Relaxed surfaces of Ir2Cd3 (P4132)

Miller indices refer to the conventional cell with roughly a = 7.0 Å. A slab's termination, or an adsorbate's site, needn't be the most stable one. Unless it was free, the lattice is the bulk crystal's, which may come from another functional.

A (310) slab (60 Cd and 40 Ir atoms), relaxed in r2SCAN:
100
Lattice="7.0557 0 0 0 22.3121 0 0 0 25.5243" pbc="T T F"
Cd 6.382 11.287 7.375
Cd 2.392 0.682 7.551
Ir 4.901 19.321 7.603
Cd 0.874 6.354 7.765
Cd 6.426 16.887 7.806
Cd 0.494 19.721 7.756
Cd 5.355 22.135 7.777
Cd 4.535 2.747 7.863
Cd 1.585 9.231 8.055
Cd 3.995 14.907 8.072
Cd 4.049 6.173 8.165
Cd 2.082 12.446 8.22
Cd 2.743 17.627 8.231
Ir 0.323 2.232 8.427
Ir 5.906 8.367 8.352
Ir 6.673 13.878 8.449
Ir 4.139 10.125 8.598
Ir 3.01 20.506 8.609
Ir 2.128 3.934 8.683
Ir 4.713 12.467 9.325
Ir 1.431 15.342 9.403
Cd 6.502 4.65 9.579
Cd 0.749 21.973 9.79
Cd 5.193 18.616 10.079
Ir 5.806 1.857 10.264
Cd 6.415 10.215 10.341
Ir 4.003 3.744 10.506
Ir 6.649 7.365 10.45
Cd 3.835 8.234 10.516
Cd 5.696 15.364 10.492
Cd 2.093 5.944 10.583
Ir 0.727 17.481 10.564
Ir 3.163 13.985 10.726
Ir 2.231 19.486 10.698
Cd 4.44 21.687 10.655
Cd 2.517 10.88 10.769
Cd 1.56 2.332 10.943
Cd 0.454 12.877 10.895
Cd 3.312 16.816 11.366
Ir 4.927 5.841 11.712
Ir 1.298 8.513 11.858
Cd 6.742 20.055 11.976
Cd 4.96 12.051 12.148
Ir 6.568 0.559 12.33
Cd 1.003 15.299 12.401
Cd 3.883 1.696 12.457
Cd 6.31 3.497 12.497
Ir 5.898 17.327 12.473
Cd 2.074 21.638 12.585
Ir 3.879 19.366 12.668
Cd 5.602 8.483 12.939
Ir 0.351 10.756 12.856
Cd 2.782 4.312 13.027
Cd 0.356 6.113 13.067
Ir 2.37 12.794 13.051
Cd 4.531 14.822 13.123
Ir 3.04 7.251 13.194
Cd 1.433 18.07 13.376
Cd 3.214 10.066 13.549
Ir 4.826 21.608 13.666
Ir 1.399 1.969 13.813
Cd 6.84 13.305 14.158
Cd 5.088 5.477 14.581
Cd 3.982 17.245 14.629
Ir 5.759 10.636 14.826
Ir 6.691 16.136 14.799
Cd 6.045 19.241 14.756
Cd 5.621 1.866 14.941
Cd 0.912 8.435 14.869
Ir 0.475 4.065 15.018
Ir 4.255 12.64 14.961
Cd 2.169 14.757 15.032
Cd 0.307 21.887 15.008
Ir 3.121 0.444 15.074
Cd 2.887 19.906 15.184
Ir 2.278 5.952 15.26
Cd 1.665 11.506 15.445
Cd 4.277 8.148 15.734
Cd 2.974 3.159 15.945
Ir 4.959 14.779 16.121
Ir 1.185 17.655 16.199
Ir 5.656 3.875 16.841
Ir 6.538 9.615 16.915
Ir 0.611 19.997 16.927
Ir 3.851 5.577 17.097
Ir 3.145 16.243 17.076
Ir 2.378 21.755 17.172
Cd 6.271 12.494 17.293
Cd 5.61 17.675 17.305
Cd 0.522 1.636 17.359
Cd 0.467 15.215 17.453
Cd 5.113 20.89 17.47
Cd 1.008 5.063 17.662
Cd 1.827 7.986 17.748
Cd 2.899 13.234 17.718
Cd 4.401 1.456 17.759
Cd 4.022 10.4 17.768
Ir 1.373 10.801 17.921
Cd 5.92 7.127 17.974
Cd 2.855 18.834 18.15

A (111) slab (36 Cd and 24 Ir atoms), relaxed in r2SCAN with the first 20 atoms held:
60
Lattice="9.9783 0 0 4.9891 8.6414 0 0 0 25.9717" pbc="T T F"
Cd 1.724 0 11.264
Cd 9.116 1.493 11.264
Cd 4.127 7.148 11.264
Cd 6.236 1.715 11.893
Cd 3.357 2.383 11.893
Cd 5.374 4.543 11.893
Ir 8.101 3.964 12.539
Ir 12.473 5.033 12.539
Ir 9.361 8.285 12.539
Ir 9.978 5.761 13.054
Cd 10.749 2.88 13.3
Cd 7.098 6.534 13.3
Cd 12.088 7.869 13.3
Ir 0 0 13.547
Ir 2.495 0.728 14.062
Ir 8.101 1.797 14.062
Ir 4.372 6.117 14.062
Cd 5.374 1.218 14.708
Cd 3.357 3.378 14.708
Cd 6.236 4.045 14.708
Cd 4.465 1.274 7.308
Cd 6.642 3.23 7.308
Cd 3.86 4.137 7.308
Cd 7.597 0.549 7.536
Cd 1.666 1.787 7.536
Cd 5.704 6.305 7.536
Cd 11.098 4.53 7.836
Cd 8.352 5.407 7.836
Cd 10.485 7.346 7.836
Ir 9.196 2.498 8.66
Ir 13.195 6.715 8.66
Ir 7.543 8.07 8.66
Ir 0 0 8.915
Ir 4.989 2.88 9.694
Ir 4.298 0.479 10.085
Ir 7.414 3.483 10.085
Ir 3.255 4.68 10.085
Cd 10.522 4.023 10.627
Cd 8.201 6.159 10.627
Cd 11.211 7.101 10.627
Cd 9.068 4.314 15.331
Cd 11.686 5.696 15.331
Cd 9.181 7.273 15.331
Cd 10.537 1.694 15.908
Cd 6.177 7.31 15.908
Cd 13.221 8.278 15.908
Ir 3.3 1.055 16.627
Ir 7.415 2.33 16.627
Ir 4.253 5.256 16.627
Ir 4.989 2.88 16.957
Ir 9.978 5.761 17.726
Ir 9.484 3.26 17.855
Ir 12.391 6.584 17.855
Ir 8.059 7.439 17.855
Cd 5.595 0.087 18.007
Cd 2.267 3.752 18.007
Cd 7.105 4.802 18.007
Cd 8.398 0.654 18.669
Cd 1.357 1.042 18.669
Cd 5.213 6.945 18.669

A (110) slab (36 Cd and 24 Ir atoms), relaxed in r2SCAN:
60
Lattice="7.0557 0 0 0 9.9783 0 0 0 29.3474" pbc="T T F"
Cd 2.559 9.261 7.292
Cd 4.424 3.711 7.652
Cd 3.935 6.766 7.814
Cd 5.052 0.604 8.001
Ir 2.419 1.777 8.668
Ir 6.492 5.657 8.748
Cd 6.883 2.83 8.811
Cd 2.037 4.669 8.921
Ir 1.207 7.513 9.147
Ir 0.553 0.003 9.156
Cd 5.557 8.04 9.777
Cd 3.207 9.585 10.237
Ir 4.73 4.951 10.331
Ir 4.058 2.606 10.357
Ir 3.043 6.812 10.823
Ir 5.766 0.703 10.873
Cd 1.402 1.677 11.335
Cd 0.316 5.877 11.365
Cd 0.805 8.731 11.747
Cd 6.215 3.283 12.163
Cd 2.565 4.235 12.171
Cd 4.467 8.696 12.634
Cd 3.872 1.631 13.054
Cd 4.934 5.852 13.068
Ir 6.586 0.636 13.427
Ir 2.23 6.876 13.387
Ir 1.336 2.493 14.034
Ir 0.411 4.985 14.03
Cd 6.715 7.857 14.306
Cd 2.11 9.586 14.273
Cd 3.188 4.616 15.041
Cd 5.637 2.886 15.074
Ir 4.864 0.001 15.313
Ir 3.939 7.488 15.317
Ir 3.059 1.859 15.92
Ir 5.758 5.596 15.961
Cd 0.344 0.863 16.293
Cd 1.406 6.621 16.28
Cd 0.939 3.776 16.714
Cd 6.093 8.238 17.177
Cd 2.687 9.19 17.185
Cd 4.333 3.742 17.6
Cd 4.93 0.818 18.013
Cd 3.844 6.596 17.983
Ir 2.238 1.792 18.475
Ir 6.571 5.66 18.524
Ir 1.202 7.521 19.017
Ir 0.53 9.866 18.991
Cd 6.735 2.888 19.11
Cd 2.03 4.433 19.57
Ir 4.081 2.492 20.192
Ir 4.735 4.96 20.201
Cd 5.565 7.804 20.426
Cd 3.355 9.643 20.537
Ir 2.965 6.815 20.6
Ir 5.947 0.718 20.679
Cd 1.524 1.891 21.347
Cd 0.407 5.707 21.533
Cd 0.896 8.762 21.695
Cd 6.087 3.212 22.055

A (221) slab (60 Cd and 40 Ir atoms), relaxed in r2SCAN with the first 32 atoms held:
100
Lattice="9.9783 0 0 4.9891 14.9674 0 0 0 25.991" pbc="T T F"
Ir 4.989 0.626 10.873
Cd 2.109 1.437 10.899
Ir 2.495 4.372 10.86
Cd 6.236 11.384 10.856
Ir 8.101 13.724 10.866
Cd 9.116 8.126 11.124
Cd 5.374 5.02 11.349
Ir 9.361 1.243 11.745
Cd 10.749 12.889 11.894
Ir 4.372 9.567 12.042
Cd 10.364 5.79 12.439
Cd 4.127 2.684 12.663
Ir 7.484 6.438 12.927
Cd 7.098 9.373 12.888
Ir 9.978 10.184 12.915
Ir 8.101 12.053 12.921
Cd 6.236 14.393 12.931
Cd 8.346 3.711 13.027
Cd 6.713 1.247 13.07
Cd 13.335 13.751 13.113
Cd 1.247 3.069 13.208
Ir 3.112 5.409 13.218
Ir 4.989 7.278 13.224
Ir 12.473 11.024 13.212
Cd 12.088 8.089 13.251
Cd 9.116 14.778 13.476
Cd 5.374 11.672 13.701
Ir 9.361 7.895 14.097
Cd 5.76 4.573 14.246
Ir 9.361 1.252 14.394
Cd 10.364 12.442 14.791
Cd 4.127 9.336 15.015
Cd 5.84 14.155 7.039
Cd 9.046 1.323 7.598
Cd 12.172 10.963 7.708
Cd 5.221 7.498 7.783
Cd 7.001 9.694 7.932
Ir 9.362 11.043 7.868
Cd 8.837 4.073 8.088
Cd 6.193 1.235 8.155
Cd 3.334 5.359 8.296
Cd 3.301 0.384 8.355
Cd 1.628 2.823 8.372
Cd 6.119 4.761 8.416
Ir 5.027 11.873 8.44
Ir 13.27 13.735 8.402
Ir 12.42 8.123 8.486
Ir 9.987 8.768 8.484
Ir 7.49 12.559 8.603
Ir 8.05 7.114 8.702
Cd 10.498 13.375 8.696
Cd 10.678 6.041 9.151
Ir 4.23 9.697 9.337
Ir 4.312 2.883 9.562
Cd 5.408 14.292 10.047
Cd 7.144 2.698 10.434
Cd 9.06 10.997 10.465
Ir 12.43 14.807 10.521
Ir 8.121 5.419 10.589
Cd 6.173 7.893 10.56
Ir 9.965 3.553 10.688
Cd 11.67 9.632 10.711
Cd 13.293 12.054 10.702
Cd 3.287 7.056 10.831
Cd 2.16 1.053 15.202
Cd 11.203 6.063 15.219
Ir 7.457 13.179 15.246
Ir 5.028 1.917 15.267
Cd 8.232 10.447 15.299
Ir 3.194 3.745 15.375
Cd 8.323 5.418 15.396
Cd 6.693 7.839 15.43
Ir 4.964 13.913 15.439
Ir 7.449 2.631 15.602
Cd 11.136 9.561 15.57
Ir 13.122 12.046 15.564
Cd 4.065 6.494 15.678
Cd 12.118 14.754 15.688
Cd 10.492 3.041 16.324
Ir 9.335 14.612 16.558
Ir 9.228 7.737 16.814
Cd 5.64 11.466 17.084
Ir 13.006 10.322 17.41
Cd 5.462 4.095 17.507
Ir 2.472 4.936 17.483
Ir 8.217 3.798 17.643
Ir 5.003 8.705 17.639
Ir 7.439 9.367 17.636
Ir 10.02 5.528 17.669
Cd 11.155 12.708 17.731
Cd 3.247 2.126 17.819
Cd 8.337 12.138 17.792
Cd 6.653 14.671 17.766
Cd 6.283 1.283 17.986
Cd 13.82 13.674 18.026
Cd 11.94 7.751 18.193
Ir 4.34 6.445 18.278
Cd 10.195 9.975 18.336
Cd 7.158 6.515 18.409
Cd 9.307 1.469 18.564

A (210) slab (48 Cd and 32 Ir atoms), relaxed in r2SCAN with the first 30 atoms held:
80
Lattice="7.0557 0 0 0 15.777 0 0 0 26.7001" pbc="T T F"
Ir 5.728 2.952 11.179
Ir 3.964 4.928 11.187
Cd 0.882 0.94 11.32
Ir 1.328 10.06 11.569
Cd 4.955 13.561 11.679
Cd 1.427 3.794 11.865
Ir 4.855 7.295 11.976
Cd 4.41 0.638 12.225
Ir 0.436 12.426 12.358
Ir 2.2 14.403 12.366
Cd 5.629 10.104 12.654
Cd 6.174 5.07 13.199
Cd 0.337 7.796 13.199
Ir 3.091 8.881 13.155
Cd 3.191 11.74 13.199
Ir 6.619 2.163 13.545
Cd 3.865 3.248 13.501
Cd 2.646 5.974 13.501
Cd 6.719 15.081 13.501
Cd 2.101 0.94 14.046
Ir 5.728 12.418 14.334
Ir 3.964 14.394 14.342
Cd 0.882 10.406 14.476
Ir 1.328 3.749 14.724
Cd 4.955 7.25 14.835
Cd 1.427 13.26 15.021
Ir 4.855 0.984 15.131
Cd 4.41 10.104 15.38
Ir 0.436 6.116 15.513
Ir 2.2 8.092 15.521
Cd 6.346 11.998 6.916
Cd 3.721 0.131 7.159
Cd 2.504 2.865 7.259
Cd 2.064 13.26 7.568
Ir 6.701 14.676 7.69
Cd 1.56 10.065 8.011
Cd 0.77 7.153 8.054
Ir 5.849 9.346 8.273
Ir 4.088 11.174 8.281
Cd 4.979 3.975 8.419
Cd 4.204 6.968 8.513
Ir 1.266 0.589 8.553
Ir 4.673 13.627 8.647
Cd 5.569 0.926 9.187
Ir 2.205 4.936 9.174
Ir 0.532 2.948 9.294
Ir 3.118 15.168 9.934
Cd 6.331 11.439 10.013
Cd 3.209 2.298 10.132
Cd 6.614 5.638 10.228
Cd 0.371 14.146 10.192
Cd 3.79 9.447 10.339
Cd 2.572 12.229 10.334
Ir 6.622 8.53 10.45
Cd 2.107 7.193 10.829
Cd 5.635 3.851 15.871
Ir 3.094 2.514 16.25
Cd 0.262 1.596 16.361
Cd 6.1 14.592 16.366
Cd 3.086 5.406 16.472
Cd 3.899 12.675 16.508
Cd 6.737 8.746 16.568
Cd 2.803 15.382 16.687
Ir 6.646 11.653 16.766
Ir 4.059 8.096 17.406
Ir 5.733 6.108 17.526
Cd 2.041 10.118 17.513
Ir 4.793 10.455 18.147
Ir 1.145 13.194 18.053
Cd 0.676 4.076 18.188
Cd 1.451 7.068 18.281
Ir 2.321 1.698 18.427
Ir 0.561 15.647 18.419
Cd 4.298 3.891 18.646
Cd 5.088 0.979 18.689
Ir 3.173 12.145 19.011
Cd 5.592 13.561 19.133
Cd 6.032 8.178 19.441
Cd 0.193 10.913 19.541
Cd 2.819 14.823 19.784

A (221) slab (60 Cd and 40 Ir atoms), relaxed in r2SCAN with the first 34 atoms held:
100
Lattice="9.9783 0 0 4.9891 14.9674 0 0 0 25.7432" pbc="T T F"
Cd 0.385 0.03 10.804
Ir 9.361 11.221 11.2
Cd 5.76 7.899 11.349
Ir 9.361 4.578 11.497
Cd 5.374 0.801 11.894
Cd 14.105 12.662 12.119
Cd 2.109 4.384 12.343
Ir 2.495 1.449 12.382
Ir 4.989 5.195 12.37
Ir 3.112 7.064 12.376
Cd 11.226 9.404 12.386
Cd 6.713 11.226 12.525
Cd 8.346 13.69 12.482
Cd 8.346 8.761 12.568
Ir 8.101 0.42 12.673
Ir 9.978 2.289 12.68
Cd 7.098 3.1 12.706
Ir 7.484 6.035 12.667
Cd 11.226 13.047 12.663
Cd 4.127 9.789 12.931
Cd 10.364 6.683 13.156
Ir 4.372 2.906 13.552
Cd 5.76 14.552 13.701
Ir 9.361 11.23 13.849
Cd 5.374 7.453 14.246
Cd 9.116 4.347 14.47
Cd 6.236 1.088 14.738
Ir 12.473 8.101 14.734
Cd 12.088 11.036 14.695
Ir 4.989 11.847 14.722
Ir 13.09 13.716 14.728
Cd 3.357 5.374 14.834
Cd 3.357 0.446 14.92
Cd 1.724 2.91 14.877
Cd 9.063 10.989 7.027
Cd 10.349 2.606 7.261
Cd 7.125 5.897 7.359
Cd 2.365 4.893 7.54
Cd 8.847 13.786 7.549
Cd 6.137 11.065 7.638
Cd 8.388 0.39 7.799
Cd 13.186 10.373 7.764
Cd 11.625 12.801 7.847
Cd 5.227 8.216 7.864
Cd 6.172 14.735 7.863
Ir 7.523 3.135 7.981
Ir 9.938 6.929 7.973
Ir 8.035 8.579 7.963
Ir 5.06 3.693 8.114
Ir 3.05 2.175 8.183
Ir 12.317 7.682 8.213
Cd 5.676 0.992 8.505
Ir 9.281 4.717 8.846
Ir 4.338 12.835 9.052
Cd 10.378 9.501 9.186
Cd 4.206 5.985 9.586
Cd 7.137 12.685 9.855
Ir 3.154 0.447 10.017
Ir 7.421 9.862 10.002
Cd 1.194 2.882 10.052
Cd 6.708 4.658 10.2
Ir 9.945 13.538 10.153
Cd 8.244 2.018 10.312
Cd 8.364 7.075 10.253
Ir 3.257 8.704 10.268
Ir 12.442 14.263 10.347
Cd 11.293 6.315 10.359
Ir 5.01 10.56 10.359
Cd 12.126 11.392 10.391
Cd 4.176 3.115 10.637
Ir 8.103 7.04 15.015
Ir 9.977 8.887 14.995
Cd 9.071 1.482 15.135
Cd 6.192 4.584 15.054
Ir 7.379 12.599 15.082
Cd 7.129 9.721 15.261
Cd 10.411 13.248 15.45
Ir 4.303 9.652 15.737
Ir 4.261 2.749 16.292
Cd 10.784 6.379 16.375
Cd 5.474 14.038 16.806
Ir 8.099 5.355 16.909
Cd 9.253 10.989 16.991
Ir 12.477 14.826 17.013
Ir 10.004 3.658 17.122
Ir 5.053 0.566 17.183
Ir 2.457 4.306 17.172
Ir 8.255 13.697 17.161
Cd 11.684 9.489 17.495
Cd 13.337 12.11 17.55
Cd 6.232 7.526 17.586
Cd 8.954 8.169 17.629
Ir 9.367 1.379 17.732
Cd 7.04 2.744 17.668
Cd 3.255 6.962 17.813
Cd 2.198 1.455 17.876
Cd 5.222 4.857 17.854
Cd 6.429 11.434 17.855
Ir 4.426 9.525 18.056
Cd 10.686 13.119 18.468

A (310) slab (60 Cd and 40 Ir atoms), relaxed in r2SCAN with the first 33 atoms held:
100
Lattice="7.0557 0 0 0 22.3121 0 0 0 25.1564" pbc="T T F"
Cd 4.41 5.923 10.578
Cd 1.427 9.097 10.668
Cd 3.191 1.156 10.881
Ir 4.855 12.548 11.273
Ir 1.328 15.342 11.261
Cd 6.719 4.422 11.652
Cd 4.955 18.793 11.866
Cd 0.882 21.967 11.956
Ir 5.728 1.668 12.101
Ir 6.619 7.246 12.101
Cd 3.865 8.326 12.21
Cd 6.174 10.172 12.169
Cd 5.629 15.233 12.342
Ir 3.964 3.623 12.388
Cd 2.101 5.964 12.423
Ir 0.436 17.574 12.377
Cd 2.646 11.025 12.596
Cd 0.337 12.87 12.555
Ir 3.091 13.951 12.664
Ir 2.2 19.529 12.664
Cd 4.41 21.541 12.809
Cd 1.427 2.404 12.899
Cd 3.191 16.775 13.113
Ir 4.855 5.854 13.504
Ir 1.328 8.649 13.492
Cd 6.719 20.04 13.884
Cd 4.955 12.099 14.097
Cd 0.882 15.274 14.187
Ir 6.619 0.552 14.332
Ir 5.728 17.286 14.332
Cd 3.865 1.633 14.441
Cd 6.174 3.478 14.401
Cd 5.629 8.539 14.573
Cd 6.36 17.96 6.898
Cd 2.431 7.433 7.321
Cd 0.827 12.987 7.358
Cd 6.491 0.999 7.546
Cd 4.593 9.543 7.524
Cd 4.04 12.792 7.713
Cd 1.541 15.905 7.652
Cd 3.949 21.7 7.708
Cd 5.254 6.551 7.785
Cd 2.064 19.182 7.758
Cd 0.486 3.93 7.92
Ir 5.858 15.067 7.873
Cd 2.694 2.049 8.011
Ir 6.629 20.512 8.041
Ir 4.107 16.837 8.101
Ir 0.258 8.877 8.164
Ir 2.125 10.54 8.308
Ir 3.044 4.908 8.416
Ir 4.679 19.161 8.89
Ir 1.43 21.968 9.045
Cd 6.484 11.315 9.242
Cd 5.087 3.153 9.334
Cd 0.814 6.374 9.545
Cd 6.367 16.938 9.884
Ir 5.728 8.478 10.003
Ir 6.62 14.041 9.958
Cd 3.798 14.91 9.973
Cd 2.07 12.636 10.134
Cd 5.62 22.023 10.128
Ir 0.491 1.909 10.168
Ir 3.966 10.365 10.206
Cd 2.579 17.633 10.306
Cd 0.419 19.581 10.437
Ir 3.167 20.59 10.359
Ir 2.219 3.871 10.507
Ir 0.421 10.813 14.596
Ir 4.165 19.308 14.577
Cd 2.075 21.455 14.663
Cd 0.256 6.255 14.827
Ir 3.081 7.124 14.815
Cd 2.826 4.249 14.87
Ir 2.205 12.731 14.923
Cd 4.155 14.977 14.987
Cd 1.615 18.175 15.082
Cd 3.085 9.913 15.373
Ir 4.854 21.462 15.772
Ir 1.193 1.938 15.865
Cd 6.829 13.254 16.321
Ir 5.64 10.592 16.45
Ir 6.453 16.206 16.546
Ir 0.57 4.27 16.642
Ir 3.953 12.458 16.701
Ir 3.064 0.531 16.82
Cd 6.052 19.084 16.822
Ir 2.328 6.049 16.889
Cd 5.593 2.006 16.999
Cd 0.595 8.351 17.048
Cd 0.323 21.827 17.049
Cd 5.072 5.228 17.082
Cd 4.308 8.157 17.341
Cd 2.018 14.904 17.315
Cd 1.413 11.153 17.386
Cd 2.788 19.941 17.366
Ir 4.809 14.63 17.488
Ir 1.169 17.575 17.572
Cd 3.883 17.199 17.81
Cd 2.811 3.149 17.868

A (211) slab (48 Cd and 32 Ir atoms), relaxed in r2SCAN with the first 31 atoms held:
80
Lattice="9.9783 0 0 0 12.2208 0 0 0 25.5909" pbc="T T F"
Cd 7.098 7.249 10.649
Cd 1.247 3.175 10.702
Ir 9.361 5.344 10.783
Cd 5.374 0.509 11.094
Ir 0 7.895 11.139
Cd 4.127 3.175 11.369
Ir 8.101 11.969 11.511
Ir 2.495 0.756 11.867
Cd 6.713 4.583 11.867
Ir 2.495 8.41 11.867
Cd 0.771 10.693 11.867
Ir 8.101 9.418 12.223
Cd 4.127 5.99 12.365
Ir 0 1.27 12.595
Cd 5.374 8.656 12.64
Ir 9.361 3.822 12.951
Cd 1.247 5.99 13.032
Cd 7.098 1.917 13.085
Cd 8.346 6.62 13.254
Cd 3.357 10.693 13.36
Cd 2.109 3.175 13.53
Cd 6.236 11.322 13.582
Ir 4.372 1.27 13.664
Ir 4.989 3.822 14.02
Cd 0.385 8.656 13.975
Cd 9.116 11.322 14.25
Ir 3.112 7.895 14.391
Cd 1.724 0.509 14.747
Ir 7.484 4.336 14.747
Cd 5.76 6.62 14.747
Ir 7.484 8.903 14.747
Cd 7.048 10.369 7.133
Cd 1.381 1.969 7.371
Cd 8.357 2.533 7.498
Cd 3.446 6.334 7.53
Cd 2.22 11.424 7.462
Ir 9.387 12.151 7.543
Cd 6.297 7.325 7.778
Cd 1.719 8.582 7.792
Cd 0.42 4.566 8.146
Ir 4.402 9.476 8.147
Cd 5.628 2.696 8.407
Cd 9.164 7.152 8.377
Ir 4.977 11.894 8.51
Ir 3.083 3.835 8.803
Ir 7.384 0.209 9.016
Ir 7.496 4.832 9.038
Cd 9.36 9.923 9.236
Ir 3.295 1.294 9.347
Ir 5.017 5.351 9.64
Cd 0.532 0.455 9.864
Ir 4.341 7.81 10.009
Cd 2.013 6.177 10.076
Cd 6.367 10.012 10.151
Cd 3.165 10.619 10.324
Cd 8.273 2.513 10.46
Ir 3.201 5.361 15.075
Cd 9.249 1.963 15.176
Ir 4.927 9.461 15.33
Cd 0.383 4.761 15.383
Cd 6.075 1.961 15.836
Ir 4.262 11.933 15.762
Cd 2.014 9.719 16.292
Cd 8.277 6.595 16.51
Ir 9.223 9.483 16.461
Cd 6.973 11.17 16.663
Cd 3.314 2.582 16.784
Ir 9.906 11.855 16.951
Ir 8.168 3.678 17.111
Cd 5.46 4.736 17.179
Ir 2.428 5.08 17.349
Cd 3.857 7.409 17.283
Ir 2.358 0.078 17.363
Ir 8.082 1.267 17.539
Cd 6.52 8.52 17.613
Cd 0.799 7.554 17.787
Ir 0.091 4.93 18
Cd 4.191 10.273 18.19
Cd 0.664 2.193 18.283
Cd 5.383 0.761 18.352

A (110) slab (36 Cd and 24 Ir atoms), relaxed in r2SCAN with the first 23 atoms held:
60
Lattice="7.0557 0 0 0 9.9783 0 0 0 28.8707" pbc="T T F"
Cd 0.882 3.742 11.702
Cd 6.174 8.254 12.179
Cd 2.646 9.208 12.179
Cd 4.41 3.742 12.656
Cd 4.955 0.862 13.041
Cd 3.865 6.622 13.041
Ir 2.2 1.877 13.426
Ir 6.619 5.606 13.426
Ir 0.436 0 14.044
Ir 1.328 7.484 14.044
Cd 6.719 2.88 14.288
Cd 2.101 4.604 14.288
Cd 5.629 7.869 15.059
Cd 3.191 9.593 15.059
Ir 3.964 2.495 15.304
Ir 4.855 4.989 15.304
Ir 5.728 0.617 15.921
Ir 3.091 6.867 15.921
Cd 1.427 1.633 16.306
Cd 0.337 5.851 16.306
Cd 0.882 8.731 16.692
Cd 6.174 3.265 17.168
Cd 2.646 4.219 17.168
Cd 6.348 3.154 7.248
Cd 2.471 4.329 7.248
Cd 4.41 8.731 7.648
Cd 3.837 1.812 7.952
Cd 4.983 5.672 7.952
Ir 6.418 0.68 8.626
Ir 2.402 6.803 8.626
Cd 6.833 7.822 8.883
Cd 1.987 9.64 8.883
Ir 1.276 2.443 9.083
Ir 0.488 5.041 9.083
Cd 5.612 2.926 10.126
Cd 3.208 4.558 10.126
Ir 4.053 7.561 10.338
Ir 4.767 9.901 10.338
Ir 3.098 1.825 10.895
Ir 5.722 5.659 10.895
Cd 0.38 0.822 11.314
Cd 1.384 6.662 11.314
Cd 4.41 8.731 17.6
Cd 3.879 1.647 17.979
Cd 4.941 5.837 17.979
Ir 6.574 0.664 18.496
Ir 2.246 6.82 18.496
Ir 1.248 2.579 18.992
Ir 0.516 4.905 18.992
Cd 6.754 8.015 19.477
Cd 2.065 9.447 19.477
Ir 4.103 7.5 20.172
Ir 4.717 9.962 20.172
Cd 5.511 2.862 20.442
Cd 3.309 4.622 20.442
Ir 2.936 1.796 20.605
Ir 5.884 5.687 20.605
Cd 0.278 0.817 21.309
Cd 1.486 6.667 21.309
Cd 0.882 3.742 21.733

A (311) slab (60 Cd and 40 Ir atoms), relaxed in r2SCAN with the first 39 atoms held:
100
Lattice="9.9783 0 0 4.9891 16.5471 0 0 0 25.2967" pbc="T T F"
Ir 4.372 4.699 10.65
Ir 8.101 12.972 10.65
Cd 9.116 2.461 10.85
Cd 2.109 6.598 10.85
Cd 11.226 9.457 10.85
Cd 5.374 12.15 10.928
Ir 12.473 16.539 10.918
Cd 8.346 10.038 11.178
Ir 4.989 7.149 11.445
Cd 1.724 3.761 11.585
Ir 4.989 0.372 11.725
Cd 13.335 14.031 11.991
Cd 10.364 11.918 12.242
Cd 2.109 0.923 12.32
Cd 9.116 5.06 12.32
Ir 7.484 7.529 12.251
Cd 6.236 14.612 12.32
Ir 4.372 2.822 12.52
Ir 13.09 11.096 12.52
Cd 5.76 9.778 12.648
Ir 9.361 0.186 12.777
Ir 3.112 8.46 12.777
Cd 7.098 2.085 12.977
Cd 6.236 4.944 12.977
Ir 7.484 12.026 13.046
Cd 9.116 14.495 12.977
Cd 10.364 7.638 13.055
Cd 3.357 5.525 13.306
Ir 9.978 2.636 13.572
Cd 11.702 15.795 13.712
Ir 4.989 12.406 13.852
Cd 8.346 9.518 14.119
Cd 4.127 0.547 14.447
Ir 2.495 3.016 14.378
Cd 5.374 7.405 14.369
Cd 11.226 10.099 14.447
Cd 12.088 12.958 14.447
Ir 8.101 6.583 14.647
Ir 14.35 14.857 14.647
Cd 11.569 12.763 7.465
Cd 5.883 13.856 7.487
Ir 5.127 16.533 7.621
Cd 8.262 6.422 7.709
Cd 10.652 2.706 7.755
Cd 12.091 9.915 7.945
Cd 5.346 4.217 7.951
Cd 11.209 7.116 7.997
Cd 8.936 13.923 7.981
Ir 7.466 16.204 8.207
Cd 5.46 0.066 8.302
Cd 6.961 11.293 8.471
Ir 4.132 11.946 8.48
Ir 8.162 1.062 8.638
Ir 8.025 3.537 8.551
Cd 4.121 6.869 8.602
Ir 9.321 9.186 8.745
Cd 13.271 14.683 8.692
Ir 2.423 4.598 8.969
Cd 3.272 2.013 9.348
Cd 6.697 8.331 9.298
Ir 9.849 11.59 9.381
Ir 9.926 4.929 9.485
Cd 4.181 9.524 10.026
Cd 6.07 2.472 10.189
Cd 6.996 5.507 10.189
Ir 12.336 11.966 10.2
Cd 5.363 16.266 10.223
Ir 9.353 7.237 10.339
Cd 10.763 14.343 10.445
Ir 8.173 15.593 10.453
Ir 8.149 3.952 14.832
Cd 10.753 5.198 14.909
Ir 9.352 12.318 14.966
Cd 1.075 0.534 15.095
Cd 5.33 3.339 15.076
Cd 7.001 14.066 15.12
Ir 2.353 7.531 15.166
Cd 4.123 10.082 15.292
Ir 9.928 14.634 15.834
Cd 8.222 1.029 15.912
Ir 9.861 7.924 15.88
Cd 6.694 11.254 16.01
Ir 12.391 14.99 16.314
Cd 3.244 5.088 16.602
Ir 9.326 10.322 16.552
Ir 3.138 2.01 16.651
Cd 4.128 12.738 16.71
Ir 8.027 16.071 16.744
Ir 4.255 7.738 16.775
Cd 7.016 8.346 16.852
Cd 10.382 2.895 16.981
Ir 7.434 3.386 17.109
Cd 8.846 5.692 17.257
Cd 11.248 12.314 17.254
Cd 5.341 15.386 17.346
Cd 11.92 9.248 17.405
Cd 5.655 0.394 17.507
Cd 8.296 13.142 17.586
Ir 5.061 3.133 17.669
Cd 5.865 5.768 17.819
